Relaxed point defects in AlGaSb2 (P-4m2)

Each is one defect in a periodic cell, named by the atoms that it adds and removes. Nearby atoms may have rearranged, and its site needn't be the most stable one. Unless it was free, the lattice is the bulk crystal's, which may come from another functional.

One Al vacancy (Al15Ga16Sb32), relaxed in r2SCAN:
63
Lattice="-8.7075 -8.7075 0 8.7075 -8.7075 0 0 26.1226 12.3076" pbc="T T T"
Al -0.002 -13.159 0.035
Al -0.001 -8.709 0
Al -4.355 -4.355 0
Al 4.352 -4.356 0
Al -0.002 -4.259 0.036
Sb -0.001 -1.93 1.395
Sb -0.002 1.929 1.396
Sb -0.001 -10.913 1.543
Sb -4.376 -6.542 1.541
Sb -0.002 -6.505 1.544
Sb 4.372 -6.543 1.541
Sb -4.335 -2.168 1.541
Sb 4.331 -2.169 1.541
Ga -2.1 -2.169 3.017
Ga 2.096 -2.17 3.017
Ga -2.101 2.166 3.017
Ga 2.097 2.166 3.017
Ga -2.189 -6.53 3.069
Ga 2.185 -6.53 3.069
Ga -6.522 -2.181 3.069
Ga 6.519 -2.18 3.068
Sb -2.172 -4.342 4.595
Sb 2.169 -4.343 4.595
Sb -6.532 -0.002 4.607
Sb -2.177 -0.002 4.589
Sb 2.174 -0.002 4.589
Sb 6.529 -0.002 4.607
Sb -2.172 4.339 4.594
Sb 2.168 4.339 4.595
Al -0.002 -0.002 6.142
Al -4.345 -0.002 6.153
Al 4.342 -0.002 6.153
Al -4.355 4.352 6.154
Al -0.002 4.362 6.154
Al 4.352 4.352 6.154
Al -0.002 8.706 6.166
Al -0.002 13.05 6.155
Sb -0.002 2.175 7.701
Sb -4.342 6.536 7.713
Sb -0.002 6.53 7.718
Sb 4.339 6.536 7.713
Sb -4.343 10.876 7.712
Sb -0.002 10.882 7.718
Sb 4.339 10.876 7.713
Sb -0.002 15.237 7.701
Ga -6.53 10.893 9.238
Ga 6.527 10.893 9.239
Ga -2.18 15.227 9.239
Ga 2.177 15.226 9.239
Ga -2.169 6.608 9.291
Ga 2.166 6.607 9.291
Ga -2.17 10.804 9.29
Ga 2.166 10.804 9.29
Sb -2.169 13.039 10.766
Sb 2.165 13.039 10.766
Sb -6.543 13.08 10.767
Sb 6.539 13.08 10.767
Sb -2.205 17.414 10.764
Sb 2.202 17.413 10.764
Sb -1.93 8.706 10.912
Sb 1.929 8.705 10.912
Al -4.451 17.413 12.272
Al 4.449 17.413 12.271
